Relaxed structures from a DFT study of AlMe3 adsorbed on Si0.5Ge0.5(100)-(2×1), with one Cl on each dimer atom

They can include metastable forms and reference structures, such as a clean host or a free molecule. Learned potentials proposed many of the starting structures, and made any amorphous part.

A slab (AlC3Cl8Ge28H25Si28), relaxed in r2SCAN+rVV10 with the first 32 atoms held:
93
Lattice="11.0667 0 0 0 11.0667 0 0 0 32" pbc="T T F"
H 3.596 0.844 5.008
H 9.13 0.837 5.006
H 4.705 1.918 5.013
H 10.255 1.961 5.027
H 0.814 3.579 5.035
H 6.37 3.603 5.013
H 1.926 4.693 5.019
H 7.489 4.716 5.039
H 9.122 6.337 5.039
H 3.593 6.367 5
H 4.722 7.495 5.027
H 10.248 7.492 5.04
H 0.82 9.111 5.042
H 6.348 9.117 5.04
H 1.931 10.231 5.012
H 7.464 10.232 5.009
Ge 2.767 0 5.954
Ge 8.3 0 5.954
Si 0 2.767 5.954
Ge 5.533 2.767 5.954
Ge 2.767 5.533 5.954
Si 8.3 5.533 5.954
Si 0 8.3 5.954
Si 5.533 8.3 5.954
Si 1.383 1.383 7.337
Ge 6.917 1.383 7.337
Si 4.15 4.15 7.337
Ge 9.683 4.15 7.337
Si 1.383 6.917 7.337
Si 6.917 6.917 7.337
Ge 4.15 9.683 7.337
Ge 9.683 9.683 7.337
Si 2.725 2.805 8.667
Si 0.048 5.512 8.695
Ge 5.536 5.533 8.717
Ge 2.753 8.28 8.733
Si 8.258 8.301 8.68
Si 5.545 11.049 8.709
Ge 0.002 0.044 8.757
Ge 8.332 2.742 8.777
Ge 4.114 1.384 9.986
Ge 9.661 6.896 9.982
Si 1.366 4.126 10.12
Si 6.936 4.16 10.057
Si 1.404 9.702 10.057
Si 9.714 1.402 10.215
Ge 4.161 6.923 10.208
Ge 6.904 9.665 10.153
Ge 5.536 2.774 11.367
Si 8.283 5.536 11.365
Ge 11.059 8.317 11.358
Si 2.77 11.057 11.375
Si 0.034 2.767 11.565
Ge 2.727 5.491 11.591
Si 5.535 8.31 11.625
Ge 8.334 11.063 11.609
Si 1.432 1.295 12.822
Si 6.965 6.839 12.828
Si 4.105 9.771 12.847
Ge 6.83 1.414 12.926
Ge 4.219 4.1 12.932
Ge 9.651 4.229 12.861
Ge 1.294 6.966 12.92
Si 9.779 9.632 12.878
Ge 8.815 7.776 14.047
Si 5.011 0.45 14.133
Ge 3.266 2.185 14.108
Ge 7.76 3.322 14.13
Si 6.04 5.094 14.121
Ge 2.252 8.88 14.093
Si 0.48 10.606 14.078
Si 10.551 6.032 14.154
Cl 11.031 0.06 15.988
Cl 5.576 5.636 16.035
Cl 8.11 8.449 16.014
Cl 2.704 2.693 16.131
Cl 11.004 5.538 16.081
Cl 2.78 8.393 16.128
Cl 5.486 11.03 16.06
Cl 8.274 2.837 16.169
H 0.04 8.379 17.503
H 8.431 5.485 17.886
C 10.77 8.242 18.535
Al 8.836 7.927 18.631
H 7.971 10.372 18.562
H 6.607 9.256 18.704
C 8.161 6.092 18.757
H 7.074 6.04 18.863
H 0.286 7.409 18.938
C 7.639 9.436 19.019
H 0.001 9.145 19.076
H 8.593 5.582 19.625
H 7.608 9.612 20.101

A slab (AlC3Cl8Ge28H25Si28), relaxed in r2SCAN+rVV10 with the first 32 atoms held:
93
Lattice="11.0667 0 0 0 11.0667 0 0 0 32" pbc="T T F"
H 3.596 0.844 5.008
H 9.13 0.837 5.006
H 4.705 1.918 5.013
H 10.255 1.961 5.027
H 0.814 3.579 5.035
H 6.37 3.603 5.013
H 1.926 4.693 5.019
H 7.489 4.716 5.039
H 9.122 6.337 5.039
H 3.593 6.367 5
H 4.722 7.495 5.027
H 10.248 7.492 5.04
H 0.82 9.111 5.042
H 6.348 9.117 5.04
H 1.931 10.231 5.012
H 7.464 10.232 5.009
Ge 2.767 0 5.954
Ge 8.3 0 5.954
Si 0 2.767 5.954
Ge 5.533 2.767 5.954
Ge 2.767 5.533 5.954
Si 8.3 5.533 5.954
Si 0 8.3 5.954
Si 5.533 8.3 5.954
Si 1.383 1.383 7.337
Ge 6.917 1.383 7.337
Si 4.15 4.15 7.337
Ge 9.683 4.15 7.337
Si 1.383 6.917 7.337
Si 6.917 6.917 7.337
Ge 4.15 9.683 7.337
Ge 9.683 9.683 7.337
Si 2.725 2.804 8.668
Si 0.048 5.513 8.696
Ge 5.537 5.533 8.719
Ge 2.754 8.28 8.734
Si 8.258 8.301 8.682
Si 5.545 11.049 8.71
Ge 0.001 0.044 8.758
Ge 8.331 2.743 8.778
Ge 4.113 1.382 9.989
Ge 9.66 6.896 9.984
Si 1.366 4.126 10.121
Si 6.936 4.159 10.061
Si 1.404 9.702 10.058
Si 9.714 1.403 10.216
Ge 4.161 6.923 10.21
Ge 6.903 9.665 10.155
Ge 5.536 2.772 11.37
Si 8.283 5.536 11.37
Ge 11.058 8.318 11.359
Si 2.77 11.056 11.379
Si 0.034 2.767 11.568
Ge 2.728 5.491 11.592
Si 5.535 8.309 11.628
Ge 8.333 11.064 11.611
Si 1.433 1.297 12.825
Si 6.966 6.84 12.835
Ge 6.829 1.413 12.932
Ge 4.22 4.099 12.935
Ge 9.652 4.229 12.867
Ge 1.294 6.966 12.92
Si 9.779 9.633 12.879
Si 4.104 9.77 12.853
Si 5.011 0.448 14.14
Ge 3.266 2.185 14.114
Ge 7.761 3.321 14.137
Si 6.04 5.095 14.127
Ge 8.817 7.779 14.051
Ge 2.248 8.88 14.097
Si 0.48 10.607 14.081
Si 10.552 6.035 14.157
Cl 11.039 0.053 15.994
Cl 5.56 5.641 16.039
Cl 8.129 8.444 16.027
Cl 2.702 2.694 16.137
Cl 11.002 5.555 16.09
Cl 2.753 8.393 16.14
Cl 5.476 11.016 16.067
Cl 8.278 2.827 16.172
H 8.183 5.492 17.654
H 0.07 8.214 17.85
C 8.451 5.858 18.65
H 6.253 8.6 18.614
Al 8.721 7.799 18.663
C 10.539 8.526 18.712
H 10.566 9.618 18.748
H 7.334 9.996 18.712
H 9.343 5.303 18.954
C 7.188 8.966 19.049
H 7.634 5.557 19.313
H 0.008 8.162 19.596
H 7.029 9.013 20.133

A slab (AlC3Cl8Ge28H25Si28), relaxed in r2SCAN+rVV10 with the first 32 atoms held:
93
Lattice="11.0667 0 0 0 11.0667 0 0 0 32" pbc="T T F"
H 3.596 0.844 5.008
H 9.13 0.837 5.006
H 4.705 1.918 5.013
H 10.255 1.961 5.027
H 0.814 3.579 5.035
H 6.37 3.603 5.013
H 1.926 4.693 5.019
H 7.489 4.716 5.039
H 9.122 6.337 5.039
H 3.593 6.367 5
H 4.722 7.495 5.027
H 10.248 7.492 5.04
H 0.82 9.111 5.042
H 6.348 9.117 5.04
H 1.931 10.231 5.012
H 7.464 10.232 5.009
Ge 2.767 0 5.954
Ge 8.3 0 5.954
Si 0 2.767 5.954
Ge 5.533 2.767 5.954
Ge 2.767 5.533 5.954
Si 8.3 5.533 5.954
Si 0 8.3 5.954
Si 5.533 8.3 5.954
Si 1.383 1.383 7.337
Ge 6.917 1.383 7.337
Si 4.15 4.15 7.337
Ge 9.683 4.15 7.337
Si 1.383 6.917 7.337
Si 6.917 6.917 7.337
Ge 4.15 9.683 7.337
Ge 9.683 9.683 7.337
Si 2.725 2.804 8.668
Si 0.047 5.513 8.697
Ge 5.536 5.533 8.717
Ge 2.752 8.281 8.735
Si 8.259 8.302 8.681
Si 5.545 11.049 8.709
Ge 0.001 0.044 8.758
Ge 8.331 2.742 8.778
Ge 4.113 1.382 9.988
Ge 9.659 6.896 9.985
Si 1.366 4.126 10.121
Si 6.935 4.159 10.058
Si 1.4 9.701 10.061
Si 9.715 1.403 10.216
Ge 4.161 6.923 10.208
Ge 6.905 9.666 10.155
Ge 5.536 2.773 11.369
Si 8.281 5.534 11.368
Ge 11.053 8.319 11.366
Si 2.77 11.056 11.378
Ge 8.334 0 11.612
Si 0.035 2.768 11.567
Ge 2.728 5.492 11.591
Si 5.536 8.31 11.626
Si 1.436 1.299 12.825
Si 6.967 6.842 12.831
Si 4.107 9.771 12.85
Ge 6.832 1.419 12.931
Ge 4.221 4.102 12.934
Ge 9.652 4.23 12.864
Ge 1.296 6.965 12.922
Si 9.779 9.641 12.889
Si 5.014 0.45 14.135
Ge 3.269 2.187 14.114
Ge 7.761 3.329 14.137
Si 6.039 5.098 14.128
Ge 8.816 7.78 14.051
Ge 2.254 8.879 14.095
Si 0.487 10.608 14.081
Si 10.55 6.037 14.153
Cl 11.035 0.047 15.994
Cl 5.552 5.622 16.043
Cl 8.081 8.292 16.05
Cl 2.702 2.689 16.137
Cl 10.986 5.562 16.09
Cl 2.766 8.394 16.137
Cl 5.49 11.019 16.06
Cl 8.274 2.841 16.175
H 8.268 0.127 17.504
H 0.152 8.463 17.811
C 8.609 10.934 18.511
H 9.519 0.446 18.694
C 10.665 8.24 18.729
Al 8.862 8.998 18.703
H 6.376 8.269 18.766
H 7.424 6.857 18.938
H 10.675 7.155 18.861
H 7.841 0.238 19.198
C 7.31 7.91 19.208
H 0.188 8.671 19.546
H 7.17 7.944 20.295

A slab (AlC3Cl8Ge28H25Si28), relaxed in r2SCAN+rVV10 with the first 32 atoms held:
93
Lattice="11.0667 0 0 0 11.0667 0 0 0 32" pbc="T T F"
H 3.596 0.844 5.008
H 9.13 0.837 5.006
H 4.705 1.918 5.013
H 10.255 1.961 5.027
H 0.814 3.579 5.035
H 6.37 3.603 5.013
H 1.926 4.693 5.019
H 7.489 4.716 5.039
H 9.122 6.337 5.039
H 3.593 6.367 5
H 4.722 7.495 5.027
H 10.248 7.492 5.04
H 0.82 9.111 5.042
H 6.348 9.117 5.04
H 1.931 10.231 5.012
H 7.464 10.232 5.009
Ge 2.767 0 5.954
Ge 8.3 0 5.954
Si 0 2.767 5.954
Ge 5.533 2.767 5.954
Ge 2.767 5.533 5.954
Si 8.3 5.533 5.954
Si 0 8.3 5.954
Si 5.533 8.3 5.954
Si 1.383 1.383 7.337
Ge 6.917 1.383 7.337
Si 4.15 4.15 7.337
Ge 9.683 4.15 7.337
Si 1.383 6.917 7.337
Si 6.917 6.917 7.337
Ge 4.15 9.683 7.337
Ge 9.683 9.683 7.337
Si 2.724 2.805 8.668
Si 0.047 5.513 8.696
Ge 5.536 5.533 8.716
Ge 2.754 8.28 8.736
Si 8.259 8.301 8.682
Si 5.545 11.048 8.71
Ge 0.002 0.044 8.756
Ge 8.331 2.742 8.78
Ge 4.113 1.383 9.988
Ge 9.662 6.897 9.985
Si 1.365 4.125 10.12
Si 6.938 4.165 10.06
Si 1.4 9.702 10.057
Si 9.715 1.399 10.217
Ge 4.165 6.922 10.209
Ge 6.904 9.666 10.155
Ge 5.536 2.777 11.366
Si 8.281 5.542 11.371
Ge 11.054 8.323 11.361
Si 2.766 11.057 11.376
Si 0.033 2.767 11.566
Ge 2.726 5.492 11.589
Si 5.543 8.303 11.629
Ge 8.342 11.054 11.615
Si 1.429 1.295 12.828
Si 6.994 6.859 12.848
Si 4.103 9.764 12.843
Ge 6.836 1.417 12.92
Ge 4.215 4.099 12.934
Ge 9.653 4.233 12.86
Ge 1.29 6.963 12.914
Si 9.759 9.6 12.898
Si 5.014 0.447 14.115
Ge 3.267 2.18 14.112
Ge 7.76 3.328 14.128
Si 6.044 5.104 14.102
Si 10.522 6.064 14.131
Ge 2.244 8.879 14.087
Si 0.467 10.598 14.068
Ge 8.791 7.796 14.152
Cl 11.009 0.029 15.992
Cl 5.58 5.67 16.026
C 8.35 8.234 16.016
H 7.555 8.981 16.03
Cl 5.518 11.009 16.041
Cl 2.717 2.673 16.146
Cl 10.988 5.574 16.075
Cl 2.754 8.405 16.142
Cl 8.258 2.852 16.177
H 8.03 7.317 16.511
H 9.259 8.632 16.472
H 5.625 8.472 17.965
Cl 8.207 10.934 18.559
C 6.188 8.146 18.843
H 10.498 8.28 18.813
Al 8 8.841 18.848
H 6.162 7.053 18.873
H 9.541 6.805 19.011
C 9.612 7.859 19.293
H 5.635 8.508 19.715
H 9.797 7.887 20.372

A slab (AlC3Cl8Ge28H25Si28), relaxed in r2SCAN+rVV10 with the first 32 atoms held:
93
Lattice="11.0667 0 0 0 11.0667 0 0 0 32" pbc="T T F"
H 3.596 0.844 5.008
H 9.13 0.837 5.006
H 4.705 1.918 5.013
H 10.255 1.961 5.027
H 0.814 3.579 5.035
H 6.37 3.603 5.013
H 1.926 4.693 5.019
H 7.489 4.716 5.039
H 9.122 6.337 5.039
H 3.593 6.367 5
H 4.722 7.495 5.027
H 10.248 7.492 5.04
H 0.82 9.111 5.042
H 6.348 9.117 5.04
H 1.931 10.231 5.012
H 7.464 10.232 5.009
Ge 2.767 0 5.954
Ge 8.3 0 5.954
Si 0 2.767 5.954
Ge 5.533 2.767 5.954
Ge 2.767 5.533 5.954
Si 8.3 5.533 5.954
Si 0 8.3 5.954
Si 5.533 8.3 5.954
Si 1.383 1.383 7.337
Ge 6.917 1.383 7.337
Si 4.15 4.15 7.337
Ge 9.683 4.15 7.337
Si 1.383 6.917 7.337
Si 6.917 6.917 7.337
Ge 4.15 9.683 7.337
Ge 9.683 9.683 7.337
Si 2.723 2.81 8.672
Si 0.054 5.513 8.701
Ge 5.528 5.532 8.716
Ge 2.752 8.274 8.734
Si 8.265 8.297 8.682
Si 5.542 11.052 8.709
Ge 0.006 0.04 8.754
Ge 8.325 2.75 8.777
Ge 4.113 1.392 9.99
Ge 9.672 6.895 9.992
Si 1.381 4.139 10.14
Si 6.924 4.165 10.061
Si 1.399 9.689 10.058
Ge 6.897 9.658 10.142
Si 9.731 1.42 10.196
Ge 4.134 6.895 10.215
Ge 5.506 2.803 11.386
Si 8.279 5.537 11.36
Ge 0.015 8.298 11.386
Si 2.768 11.051 11.363
Ge 8.347 0.01 11.553
Si 0.043 2.785 11.569
Si 5.519 8.281 11.595
Ge 2.718 5.485 11.671
Si 1.44 1.299 12.82
Si 6.939 6.827 12.807
Si 4.094 9.735 12.814
Si 9.773 9.663 12.831
Ge 6.864 1.426 12.863
Ge 9.653 4.243 12.864
Ge 4.253 4.132 13.044
Ge 1.278 6.958 13.029
Si 5.101 0.375 14.046
Ge 8.742 7.861 13.991
Ge 3.354 2.09 14.062
Ge 7.758 3.323 14.105
Ge 2.237 8.925 14.125
Si 0.452 10.628 14.06
Si 6.095 5.128 14.215
Si 10.423 6.104 14.165
Cl 2.571 5.209 15.632
Cl 10.936 0.097 15.952
C 5.909 5.621 16.001
Cl 8.167 8.46 15.998
Cl 5.649 10.936 15.951
H 5.245 6.48 16.107
Cl 8.237 2.76 16.151
Cl 10.412 5.729 16.174
Cl 2.769 8.682 16.21
Cl 2.908 1.934 16.287
H 6.894 5.877 16.398
H 5.503 4.791 16.578
H 11.046 3.168 17.381
Al 2.43 3.991 17.458
C 0.68 3.502 18.148
H 4.829 3.663 18.383
C 3.944 4.243 18.659
H 0.201 4.313 18.703
H 4.252 5.29 18.723
H 0.814 2.674 18.854
H 3.664 3.928 19.669

A slab (AlC3Cl8Ge28H25Si28), relaxed in r2SCAN+rVV10 with the first 32 atoms held:
93
Lattice="11.0667 0 0 0 11.0667 0 0 0 32" pbc="T T F"
H 3.596 0.844 5.008
H 9.13 0.837 5.006
H 4.705 1.918 5.013
H 10.255 1.961 5.027
H 0.814 3.579 5.035
H 6.37 3.603 5.013
H 1.926 4.693 5.019
H 7.489 4.716 5.039
H 9.122 6.337 5.039
H 3.593 6.367 5
H 4.722 7.495 5.027
H 10.248 7.492 5.04
H 0.82 9.111 5.042
H 6.348 9.117 5.04
H 1.931 10.231 5.012
H 7.464 10.232 5.009
Ge 2.767 0 5.954
Ge 8.3 0 5.954
Si 0 2.767 5.954
Ge 5.533 2.767 5.954
Ge 2.767 5.533 5.954
Si 8.3 5.533 5.954
Si 0 8.3 5.954
Si 5.533 8.3 5.954
Si 1.383 1.383 7.337
Ge 6.917 1.383 7.337
Si 4.15 4.15 7.337
Ge 9.683 4.15 7.337
Si 1.383 6.917 7.337
Si 6.917 6.917 7.337
Ge 4.15 9.683 7.337
Ge 9.683 9.683 7.337
Si 2.725 2.812 8.668
Si 0.057 5.515 8.698
Ge 5.528 5.536 8.717
Ge 2.753 8.275 8.738
Si 8.264 8.296 8.682
Si 5.541 11.05 8.708
Ge 0.007 0.036 8.756
Ge 8.324 2.748 8.778
Ge 4.114 1.394 9.986
Ge 9.673 6.894 9.989
Si 1.393 4.153 10.132
Si 6.919 4.163 10.061
Ge 6.887 9.646 10.141
Si 1.4 9.689 10.067
Si 9.722 1.406 10.196
Ge 4.146 6.909 10.224
Ge 5.503 2.801 11.385
Si 8.273 5.542 11.354
Ge 0.014 8.291 11.396
Si 2.768 11.061 11.365
Si 0.052 2.784 11.53
Si 5.527 8.283 11.633
Ge 8.327 11.053 11.553
Ge 2.75 5.49 11.674
Si 1.449 1.335 12.796
Ge 9.662 4.224 12.81
Si 6.957 6.813 12.845
Si 9.747 9.636 12.837
Si 4.101 9.769 12.842
Ge 6.836 1.395 12.858
Ge 4.264 4.12 13.047
Ge 1.292 6.944 13.042
Ge 8.78 7.81 14.044
Si 0.397 10.695 14.01
Si 5.048 0.436 14.097
Ge 3.29 2.153 14.137
Ge 7.792 3.273 14.052
Ge 2.17 8.993 14.061
Si 6.14 5.067 14.217
Si 10.46 6.028 14.157
Cl 2.954 5.876 15.689
Cl 10.879 0.163 15.898
C 6.133 5.437 16.043
Cl 5.613 10.983 15.998
Cl 8.292 2.682 16.084
Cl 10.618 5.455 16.11
Cl 8.241 8.364 16.076
Cl 2.737 2.387 16.216
H 5.651 6.385 16.255
Cl 2.582 9.168 16.293
H 7.17 5.476 16.385
H 5.615 4.642 16.583
Al 2.92 7.114 17.504
H 5.364 8.003 17.645
H 0.423 7.32 18.137
C 4.646 7.524 18.315
C 1.331 6.939 18.608
H 5.131 6.639 18.737
H 1.14 5.896 18.876
H 4.473 8.216 19.146
H 1.473 7.489 19.544
